Relaxed structures: P-3m1 CaMg2N2(10-11) on P63mc ZnO(10-10)

3 cells of CaMg2N2(10-11) on 4 of ZnO(10-10), with [01-1-1] along [2-42-3]; the film is strained by −1.6% and −4.5% in the plane and +2.2% along its normal. The learned potential PET-MAD placed the film on the substrate, for up to three pairs of terminations. DFT then relaxed up to 6 Å on each side of the interface, with the rest of the substrate held and the rest of the film rigid, and the same atoms of each slab alone.

The interface (21 Ca, 42 Mg, 42 N, 64 O and 64 Zn atoms), relaxed in r2SCAN+rVV10:
233
Lattice="6.4641 5.2019 0 -6.4641 5.2019 0 0 0 53.76" pbc="T T F"
O -1.619 3.217 6.784
O 1.613 3.217 6.784
O -1.619 8.418 6.784
O 1.613 8.418 6.784
Zn -4.855 5.027 7.107
Zn -1.623 5.027 7.107
Zn 1.609 5.027 7.107
Zn 4.841 5.027 7.107
Zn -3.235 2.608 7.585
Zn -0.003 2.608 7.585
Zn 3.229 2.608 7.585
Zn -0.003 7.809 7.585
O -0.007 0.644 7.712
O -3.239 5.846 7.712
O -0.007 5.845 7.712
O 3.225 5.846 7.712
O -3.233 3.234 9.542
O -0.001 3.234 9.542
O 3.231 3.235 9.542
O -0.001 8.436 9.542
Zn -3.234 5.194 9.615
Zn -0.002 5.194 9.615
Zn 3.231 5.194 9.615
Zn -0.002 10.396 9.615
Zn -1.617 2.624 10.459
Zn 1.615 2.624 10.459
O -4.849 5.846 10.491
O -1.617 5.846 10.491
O 1.615 5.846 10.491
O 4.847 5.846 10.491
Zn -1.617 7.826 10.459
Zn 1.615 7.826 10.459
O -1.616 3.228 12.345
O 1.616 3.228 12.345
Zn -4.848 5.204 12.345
Zn -1.616 5.204 12.345
Zn 1.616 5.204 12.345
Zn 4.848 5.204 12.345
O -1.616 8.43 12.345
O 1.616 8.43 12.345
O 0 0.627 13.278
Zn -3.232 2.603 13.278
Zn 0 2.603 13.278
Zn 3.232 2.603 13.278
O -3.232 5.829 13.278
O 0 5.829 13.278
O 3.232 5.829 13.278
Zn 0 7.805 13.278
Zn 0 0.002 15.144
O -3.232 3.228 15.144
O 0 3.228 15.144
O 3.232 3.228 15.144
Zn -3.232 5.204 15.144
Zn 0 5.204 15.144
Zn 3.232 5.204 15.144
O 0 8.43 15.144
Zn -1.616 2.603 16.077
Zn 1.616 2.603 16.077
O -4.848 5.829 16.077
O -1.616 5.829 16.077
O 1.616 5.829 16.077
O 4.848 5.829 16.077
Zn -1.616 7.805 16.077
Zn 1.616 7.805 16.077
O -1.616 3.228 17.943
O 1.616 3.228 17.943
Zn -4.848 5.204 17.943
Zn -1.616 5.204 17.943
Zn 1.616 5.204 17.943
Zn 4.848 5.204 17.943
O -1.616 8.43 17.943
O 1.616 8.43 17.943
O 0 0.627 18.876
Zn -3.232 2.603 18.876
Zn 0 2.603 18.876
Zn 3.232 2.603 18.876
O -3.232 5.829 18.876
O 0 5.829 18.876
O 3.232 5.829 18.876
Zn 0 7.805 18.876
Zn 0 0.002 20.742
O -3.232 3.228 20.742
O 0 3.228 20.742
O 3.232 3.228 20.742
Zn -3.232 5.204 20.742
Zn 0 5.204 20.742
Zn 3.232 5.204 20.742
O 0 8.43 20.742
Zn -1.616 2.603 21.675
Zn 1.616 2.603 21.675
O -4.848 5.829 21.675
O -1.616 5.829 21.675
O 1.616 5.829 21.675
O 4.848 5.829 21.675
Zn -1.616 7.805 21.675
Zn 1.616 7.805 21.675
Zn -4.853 5.149 23.507
Zn -1.651 5.159 23.49
Zn 1.567 5.165 23.506
Zn 4.837 5.15 23.488
O -1.608 3.197 23.56
O 1.615 3.181 23.584
O -1.599 8.38 23.584
O 1.623 8.387 23.593
O 3.207 5.905 24.272
O -0.014 0.555 24.396
O -0.045 5.858 24.367
Zn -0.012 2.517 24.512
O -3.248 5.681 24.487
Zn -3.221 7.639 24.458
Zn -3.204 2.658 24.578
Zn 0.022 7.814 24.584
Zn 3.267 5.05 25.952
Zn -0.358 5.087 26.096
O 3.351 3.143 26.277
Zn -6.41 5.178 26.253
O -0.22 3.142 26.377
Zn -3.333 5.175 26.424
O -3.197 3.107 26.582
O 0.242 8.37 26.585
O 1.504 5.288 26.912
O 4.763 5.529 27.043
O -4.916 6.15 27.045
Zn 1.635 3.035 27.205
O -1.693 5.948 27.191
Zn 1.837 7.16 27.283
Zn -1.557 7.926 27.391
Zn -1.575 2.227 27.515
Mg 0.406 5.096 28.683
Mg 0.539 8.691 28.718
Mg 0.646 1.362 28.8
Ca 3.45 5.025 29.003
N 1.487 3.269 29.263
Ca -3.028 6.494 29.273
N 1.484 6.879 29.315
N -1.394 8.466 29.482
N -1.345 1.637 29.592
Ca -3.139 3.38 29.684
N -4.988 4.967 29.669
N -1.315 5.021 29.968
Mg -0.371 3.285 30.414
Mg -0.432 6.832 30.424
Mg 5.97 5.014 30.501
Mg 2.048 3.283 31.342
Mg 1.975 6.712 31.422
Mg -4.525 5.056 31.602
N -3.574 3.266 32.2
N 2.911 5.013 32.181
N -3.567 6.784 32.232
Ca -1.752 5.039 32.327
Ca -1.802 1.576 32.398
Ca -1.825 8.48 32.434
N 0.027 3.276 32.485
N 0.03 6.774 32.483
N -0.04 10.231 32.562
Mg 0.964 1.611 33.2
Mg 0.978 4.997 33.156
Mg 0.962 8.463 33.191
Mg -3.161 3.293 34.285
Mg 3.303 5.027 34.285
Mg -3.161 6.761 34.285
N -2.232 5.026 34.98
N 4.232 6.76 34.98
N -2.232 8.494 34.98
Ca -0.435 3.292 35.135
Ca 6.029 5.026 35.135
Ca -0.435 6.76 35.135
N 1.362 1.56 35.291
N 1.362 5.028 35.291
N 1.362 8.496 35.291
Mg 2.291 3.292 35.985
Mg -4.173 5.026 35.985
Mg 2.291 6.76 35.985
Mg -1.847 1.559 37.07
Mg -1.847 5.027 37.07
Mg -1.847 8.495 37.07
N -0.918 3.292 37.765
N 5.546 5.026 37.765
N -0.918 6.76 37.765
Ca 0.879 1.558 37.919
Ca 0.879 5.026 37.919
Ca 0.879 8.494 37.919
N 2.676 3.294 38.075
N -3.788 5.028 38.075
N 2.676 6.762 38.075
Mg -2.859 3.292 38.77
Mg 3.605 5.026 38.77
Mg -2.859 6.76 38.77
Mg -0.533 3.293 39.854
Mg 5.931 5.027 39.854
Mg -0.533 6.761 39.854
N 0.396 1.558 40.549
N 0.396 5.026 40.549
N 0.396 8.494 40.549
Ca 2.193 3.292 40.704
Ca -4.271 5.026 40.704
Ca 2.193 6.76 40.704
N -2.475 3.294 40.86
N 3.99 5.028 40.86
N -2.475 6.762 40.86
Mg -1.545 1.558 41.554
Mg -1.545 5.026 41.554
Mg -1.545 8.494 41.554
Mg 0.802 1.557 42.627
Mg 0.802 5.025 42.627
Mg 0.802 8.493 42.627
N 1.752 3.291 43.282
N -4.712 5.025 43.282
N 1.752 6.759 43.282
Ca -2.897 3.292 43.474
Ca 3.567 5.026 43.474
Ca -2.897 6.759 43.474
N -1.11 1.558 43.645
N -1.11 5.026 43.645
N -1.11 8.494 43.645
Mg -0.188 3.292 44.363
Mg -0.188 6.759 44.363
Mg -0.188 10.227 44.363
Mg 2.205 3.288 45.322
Mg -4.259 5.022 45.322
Mg 2.205 6.756 45.322
N -3.33 3.288 46.003
N 3.134 5.022 46.003
N -3.33 6.756 46.003
Ca -1.624 1.558 46.389
N 0.297 3.288 46.44
N -6.167 5.022 46.44
Ca -1.624 5.026 46.389
N 0.297 6.756 46.44
Ca -1.624 8.494 46.389
Mg 1.275 1.554 47.008
Mg 1.275 5.022 47.008
Mg 1.275 8.49 47.008

The strained slab of P-3m1 CaMg2N2(10-11) alone (21 Ca, 42 Mg and 42 N atoms), relaxed in r2SCAN+rVV10:
105
Lattice="6.4641 5.2019 0 -6.4641 5.2019 0 0 0 32" pbc="T T F"
Mg 0.466 1.55 6.919
Mg 0.466 5.018 6.919
Mg 0.466 8.486 6.918
Ca -3.09 3.286 7.53
N 1.45 3.284 7.475
N -5.015 5.018 7.476
Ca 3.375 5.02 7.527
Ca -3.088 6.754 7.525
N 1.45 6.752 7.476
N -1.391 1.55 7.914
N -1.391 5.019 7.913
N -1.391 8.486 7.913
Mg -0.461 3.284 8.594
Mg 6.003 5.018 8.594
Mg -0.461 6.752 8.594
Mg 1.946 3.285 9.555
Mg -4.519 5.02 9.555
Mg 1.945 6.753 9.556
N -3.59 3.286 10.261
N 2.874 5.019 10.262
N -3.59 6.753 10.262
Ca -1.815 1.551 10.453
Ca -1.815 5.019 10.453
Ca -1.815 8.487 10.454
N 0 3.285 10.627
N 0 6.753 10.627
N -0.001 10.221 10.627
Mg 0.947 1.552 11.287
Mg 0.947 5.019 11.287
Mg 0.947 8.488 11.286
Mg -3.173 3.286 12.367
Mg 3.291 5.02 12.367
Mg -3.173 6.754 12.367
N -2.244 5.019 13.062
N 4.22 6.753 13.062
N -2.244 8.487 13.062
Ca -0.447 3.285 13.216
Ca 6.017 5.019 13.216
Ca -0.447 6.753 13.216
N 1.35 1.553 13.373
N 1.35 5.021 13.373
N 1.35 8.489 13.373
Mg 2.28 3.286 14.067
Mg -4.185 5.02 14.067
Mg 2.279 6.754 14.067
Mg -1.859 1.552 15.152
Mg -1.859 5.02 15.152
Mg -1.859 8.488 15.152
N -0.93 3.286 15.847
N 5.534 5.019 15.847
N -0.93 6.753 15.847
Ca 0.867 1.552 16.001
Ca 0.867 5.019 16.001
Ca 0.867 8.487 16.001
N 2.664 3.287 16.157
N -3.8 5.021 16.157
N 2.664 6.755 16.157
Mg -2.871 3.286 16.851
Mg 3.593 5.02 16.851
Mg -2.871 6.754 16.851
Mg -0.545 3.286 17.936
Mg 5.919 5.02 17.936
Mg -0.545 6.754 17.936
N 0.384 1.552 18.631
N 0.384 5.019 18.631
N 0.384 8.487 18.631
Ca 2.181 3.285 18.785
Ca -4.283 5.019 18.785
Ca 2.181 6.753 18.785
N -2.486 3.287 18.942
N 3.978 5.021 18.942
N -2.486 6.755 18.942
Mg -1.557 1.552 19.636
Mg -1.557 5.02 19.636
Mg -1.557 8.488 19.636
Mg 0.79 1.551 20.709
Mg 0.79 5.019 20.709
Mg 0.79 8.487 20.709
N 1.74 3.285 21.364
N -4.724 5.019 21.364
N 1.74 6.753 21.364
Ca -2.909 3.285 21.556
Ca 3.555 5.019 21.556
Ca -2.909 6.753 21.556
N -1.122 1.552 21.727
N -1.122 5.02 21.727
N -1.122 8.487 21.727
Mg -0.2 3.285 22.445
Mg -0.2 6.753 22.445
Mg -0.2 10.221 22.445
Mg 2.194 3.282 23.404
Mg -4.271 5.016 23.404
Mg 2.194 6.75 23.404
N -3.342 3.282 24.085
N 3.122 5.016 24.085
N -3.342 6.749 24.085
Ca -1.636 1.552 24.471
N 0.285 3.282 24.522
N -6.179 5.016 24.522
Ca -1.636 5.02 24.471
N 0.285 6.75 24.522
Ca -1.636 8.488 24.471
Mg 1.263 1.548 25.09
Mg 1.263 5.016 25.09
Mg 1.263 8.484 25.09
